Relaxed structures from a DFT study of the L12 Al3Sc(111) / 11 atomic planes of N-terminated rock-salt TiN(111) / L12 Al3Sc(111) junction

They can include metastable forms and reference structures, such as a clean host or a free molecule. Learned potentials proposed many of the starting structures, and made any amorphous part.

The stack (30 Al, 24 N, 10 Sc and 20 Ti atoms), relaxed in r2SCAN under constraints:
84
Lattice="5.848 0 0 -2.924 5.0645 0 0 0 48" pbc="T T F"
Al 1.462 0.844 6.5
Al 4.386 0.844 6.5
Sc 0 3.376 6.5
Al 2.924 3.376 6.5
Al 0 1.688 8.849
Sc 2.924 1.688 8.849
Al -1.462 4.22 8.849
Al 1.462 4.22 8.849
Sc -0.001 0.002 11.238
Al 2.922 0.002 11.209
Al 1.461 2.533 11.209
Al 4.384 2.533 11.208
Al 1.448 0.839 13.577
Al 4.399 0.838 13.578
Sc -0.002 3.379 13.587
Al 2.923 3.395 13.577
Sc 2.922 1.693 15.851
Al -0.001 1.745 16.026
Al -1.417 4.198 16.026
Al 1.413 4.197 16.027
N 5.845 0.003 17.017
N -1.431 2.554 17.158
N 1.428 2.554 17.158
N -0.002 5.031 17.158
Ti 1.471 0.853 18.457
Ti 4.374 0.854 18.456
Ti -0.001 3.38 18.487
Ti 2.923 3.368 18.456
N -0.001 1.685 19.669
N 2.923 1.692 19.656
N -1.469 4.228 19.668
N 1.467 4.228 19.668
Ti -0.001 0.005 20.884
Ti 2.923 0.008 20.893
Ti 1.464 2.534 20.893
Ti 4.382 2.535 20.892
N 1.462 0.847 22.145
N 4.386 0.847 22.145
N 0 3.38 22.144
N 2.924 3.38 22.145
Ti 0.001 1.69 23.384
Ti 2.925 1.692 23.388
Ti -1.463 4.224 23.386
Ti 1.464 4.223 23.387
N 0.002 0.003 24.628
N 2.926 0.002 24.628
N -1.46 2.536 24.627
N 1.464 2.535 24.628
Ti 1.462 0.848 25.88
Ti 4.392 0.848 25.88
Ti 0.003 3.375 25.88
Ti 2.927 3.378 25.888
N 0.003 1.691 27.116
N 2.927 1.698 27.103
N -1.465 4.219 27.104
N 1.47 4.219 27.104
Ti 0.003 0.015 28.316
Ti 2.927 0.003 28.285
Ti -1.449 2.529 28.317
Ti 1.455 2.529 28.316
N 1.498 0.828 29.614
N 4.357 0.828 29.614
N 0.004 3.416 29.615
N 2.928 3.379 29.756
Al 2.927 1.637 30.746
Al -1.411 4.25 30.746
Al 1.419 4.249 30.746
Sc 0.004 1.69 30.921
Sc 2.927 0.004 33.186
Al 1.478 2.544 33.195
Al 4.375 2.544 33.194
Al 2.927 5.052 33.196
Sc 2.926 3.381 35.534
Al 1.465 0.85 35.563
Al 4.389 0.85 35.564
Al 0.003 3.381 35.564
Sc 0.002 1.695 37.923
Al 2.926 1.695 37.923
Al -1.46 4.227 37.923
Al 1.464 4.227 37.923
Al 0.002 0.006 40.272
Sc 2.926 0.006 40.272
Al -1.46 2.539 40.272
Al 1.464 2.539 40.272

The stack (30 Al, 24 N, 10 Sc and 20 Ti atoms), relaxed in r2SCAN under constraints:
84
Lattice="5.848 0 0 -2.924 5.0645 0 0 0 48" pbc="T T F"
Al 1.462 0.844 6.5
Al 4.386 0.844 6.5
Sc 0 3.376 6.5
Al 2.924 3.376 6.5
Al 0 1.688 8.849
Sc 2.924 1.688 8.849
Al -1.462 4.22 8.849
Al 1.462 4.22 8.849
Sc 0 0.001 11.213
Al -1.459 2.535 11.219
Al 1.457 2.535 11.221
Al -0.001 5.062 11.221
Al 1.434 0.829 13.547
Al 4.415 0.829 13.549
Al 2.924 3.411 13.545
Sc 0 3.379 13.659
Sc 2.925 1.694 15.841
Al 0.001 1.729 16.094
Al -1.43 4.209 16.094
Al 1.434 4.21 16.094
N 1.413 0.822 17.149
N 4.439 0.822 17.149
N 2.926 3.442 17.148
N 0.003 3.384 17.235
Ti 0.002 0.008 18.516
Ti 2.927 0.028 18.509
Ti 1.482 2.529 18.509
Ti 4.37 2.529 18.509
N 0.002 1.698 19.715
N 2.925 1.695 19.712
N -1.458 4.226 19.715
N 1.461 4.226 19.716
Ti 1.472 0.856 20.942
Ti 4.378 0.856 20.942
Ti 0.002 3.383 20.931
Ti 2.925 3.372 20.942
N 0.001 0.008 22.19
N 2.924 0.007 22.193
N -1.46 2.54 22.194
N 1.462 2.54 22.193
Ti -0.001 1.699 23.434
Ti 2.925 1.696 23.435
Ti -1.46 4.225 23.434
Ti 1.459 4.227 23.432
N 1.46 0.851 24.676
N 4.386 0.852 24.675
N -0.001 3.384 24.678
N 2.923 3.385 24.675
Ti 2.926 0.007 25.928
Ti 5.842 0.007 25.931
Ti -1.464 2.541 25.936
Ti 1.461 2.545 25.928
N -0.008 1.7 27.153
N 2.928 1.7 27.152
N -1.464 4.222 27.152
N 1.46 4.228 27.165
Ti 1.461 0.852 28.334
Ti 4.383 0.841 28.365
Ti 0.008 3.39 28.363
Ti 2.912 3.39 28.365
N 0.029 0.026 29.663
N 2.889 0.026 29.663
N 1.459 2.504 29.663
N -1.465 2.54 29.804
Al 0.044 1.67 30.794
Al 2.874 1.669 30.794
Al -1.464 4.282 30.794
Sc 1.459 4.229 30.97
Sc 1.46 0.85 33.231
Al 4.384 0.867 33.243
Al -0.015 3.375 33.243
Al 2.936 3.374 33.242
Al -0.002 0.005 35.612
Al 2.922 0.005 35.611
Sc -1.463 2.538 35.582
Al 1.46 2.538 35.612
Al -0.001 1.692 37.972
Al 2.923 1.692 37.972
Al -1.463 4.224 37.972
Sc 1.461 4.224 37.972
Sc 1.461 0.848 40.321
Al 4.385 0.848 40.321
Al -0.001 3.38 40.321
Al 2.923 3.38 40.321

The stack (30 Al, 24 N, 10 Sc and 20 Ti atoms), relaxed in r2SCAN under constraints:
84
Lattice="5.848 0 0 -2.924 5.0645 0 0 0 48" pbc="T T F"
Al 1.462 0.844 6.5
Al 4.386 0.844 6.5
Sc 0 3.376 6.5
Al 2.924 3.376 6.5
Al 0 1.688 8.849
Sc 2.924 1.688 8.849
Al -1.462 4.22 8.849
Al 1.462 4.22 8.849
Sc -0.001 0.002 11.239
Al 2.922 0.002 11.209
Al 1.461 2.533 11.209
Al 4.384 2.533 11.208
Al 1.448 0.839 13.578
Al 4.399 0.838 13.579
Sc -0.002 3.379 13.59
Al 2.923 3.395 13.578
Sc 2.922 1.693 15.852
Al -0.001 1.745 16.028
Al -1.417 4.198 16.028
Al 1.413 4.198 16.028
N -0.002 0.004 17.018
N -1.432 2.554 17.159
N 1.428 2.554 17.159
N -0.002 5.032 17.159
Ti 1.471 0.854 18.459
Ti 4.375 0.854 18.457
Ti 0 3.38 18.488
Ti 2.922 3.368 18.457
N -0.001 1.685 19.67
N 2.923 1.692 19.657
N -1.469 4.228 19.669
N 1.467 4.228 19.67
Ti -0.001 0.004 20.886
Ti 2.924 0.008 20.894
Ti 1.465 2.535 20.894
Ti 4.381 2.535 20.891
N 1.462 0.848 22.144
N 4.386 0.848 22.147
N -0.001 3.379 22.146
N 2.925 3.38 22.147
Ti 0.003 1.689 23.388
Ti 2.922 1.69 23.39
Ti -1.462 4.227 23.388
Ti 1.464 4.224 23.387
N 0.002 0.004 24.628
N 2.925 0.003 24.628
N -1.46 2.535 24.632
N 1.463 2.534 24.629
Ti 1.465 0.846 25.891
Ti 4.388 0.836 25.879
Ti 0.011 3.383 25.879
Ti 2.918 3.384 25.88
N 0.005 1.689 27.107
N 2.924 1.689 27.106
N -1.459 4.226 27.106
N 1.464 4.223 27.11
Ti -1.459 2.536 28.305
Ti 1.466 2.556 28.312
Ti 0.021 5.057 28.313
Ti 2.909 5.057 28.312
N 1.466 0.847 29.586
N 4.389 0.905 29.674
N -0.048 3.35 29.673
N 2.978 3.35 29.672
Al 0.033 1.672 30.727
Al 2.897 1.672 30.727
Al -1.46 4.257 30.726
Sc 1.464 4.221 30.98
Sc 1.464 0.838 33.161
Al 4.389 0.869 33.277
Al -0.026 3.353 33.274
Al 2.956 3.352 33.271
Al 1.464 2.521 35.6
Sc 4.389 2.525 35.607
Al -2.918 5.059 35.602
Al -0.002 5.058 35.6
Al 0.003 1.679 37.972
Al 2.927 1.679 37.972
Al -1.459 4.211 37.972
Sc 1.465 4.211 37.972
Sc 1.465 0.835 40.321
Al 4.389 0.835 40.321
Al 0.003 3.367 40.321
Al 2.927 3.367 40.321

One of the parted halves (15 Al, 24 N, 5 Sc and 20 Ti atoms), relaxed in r2SCAN with the first 8 atoms held:
64
Lattice="5.848 0 0 -2.924 5.0645 0 0 0 48" pbc="T T F"
Al 1.462 0.844 6.5
Al 4.386 0.844 6.5
Sc 0 3.376 6.5
Al 2.924 3.376 6.5
Al 0 1.688 8.849
Sc 2.924 1.688 8.849
Al -1.462 4.22 8.849
Al 1.462 4.22 8.849
Sc -0.001 0.002 11.238
Al 2.922 0.002 11.208
Al 1.461 2.533 11.208
Al 4.384 2.533 11.208
Al 1.447 0.839 13.577
Al 4.398 0.839 13.578
Sc -0.002 3.379 13.587
Al 2.922 3.396 13.576
Sc 2.921 1.692 15.85
Al -0.002 1.745 16.027
Al -1.417 4.197 16.026
Al 1.413 4.197 16.027
N -0.002 0.004 17.017
N -1.433 2.554 17.157
N 1.428 2.554 17.158
N -0.002 5.032 17.158
Ti 1.47 0.853 18.461
Ti 4.374 0.853 18.462
Ti -0.003 3.38 18.49
Ti 2.921 3.367 18.461
N -0.003 1.684 19.666
N 2.921 1.69 19.654
N -1.47 4.226 19.666
N 1.465 4.226 19.666
Ti 2.922 0.006 20.883
Ti 5.846 0.002 20.873
Ti 1.464 2.533 20.883
Ti 4.38 2.533 20.883
N 1.458 0.846 22.138
N 4.383 0.845 22.138
N -0.003 3.378 22.138
N 2.921 3.379 22.138
Ti -0.005 1.688 23.39
Ti 2.919 1.689 23.393
Ti -1.467 4.221 23.391
Ti 1.458 4.221 23.391
N 2.92 0.001 24.624
N 5.844 0.001 24.624
N 1.458 2.533 24.624
N 4.383 2.533 24.623
Ti 1.46 0.844 25.872
Ti 4.384 0.844 25.872
Ti -0.002 3.376 25.871
Ti 2.922 3.376 25.871
N -0.004 1.688 27.018
N 2.92 1.689 27.018
N -1.466 4.221 27.018
N 1.458 4.221 27.018
Ti 2.92 0 28.556
Ti 5.843 0 28.556
Ti 1.457 2.533 28.556
Ti 4.382 2.533 28.556
N 1.458 0.845 29.36
N 4.381 0.845 29.36
N -0.005 3.377 29.36
N 2.919 3.377 29.36

One of the parted halves (15 Al and 5 Sc atoms), relaxed in r2SCAN with the first 8 atoms held:
20
Lattice="5.848 0 0 -2.924 5.0645 0 0 0 48" pbc="T T F"
Sc 0.002 1.695 37.923
Al 2.926 1.695 37.923
Al -1.46 4.227 37.923
Al 1.464 4.227 37.923
Al 0.002 0.006 40.272
Sc 2.926 0.006 40.272
Al -1.46 2.539 40.272
Al 1.464 2.539 40.272
Al 2.931 1.73 30.74
Al -1.494 4.202 30.737
Al 1.501 4.206 30.735
Sc 0.005 1.691 30.888
Sc 2.925 0.004 33.218
Al 1.489 2.551 33.17
Al 4.362 2.551 33.167
Al 2.925 5.038 33.171
Al 1.459 0.852 35.558
Al 4.392 0.851 35.557
Al 0.002 3.376 35.558
Sc 2.926 3.381 35.551
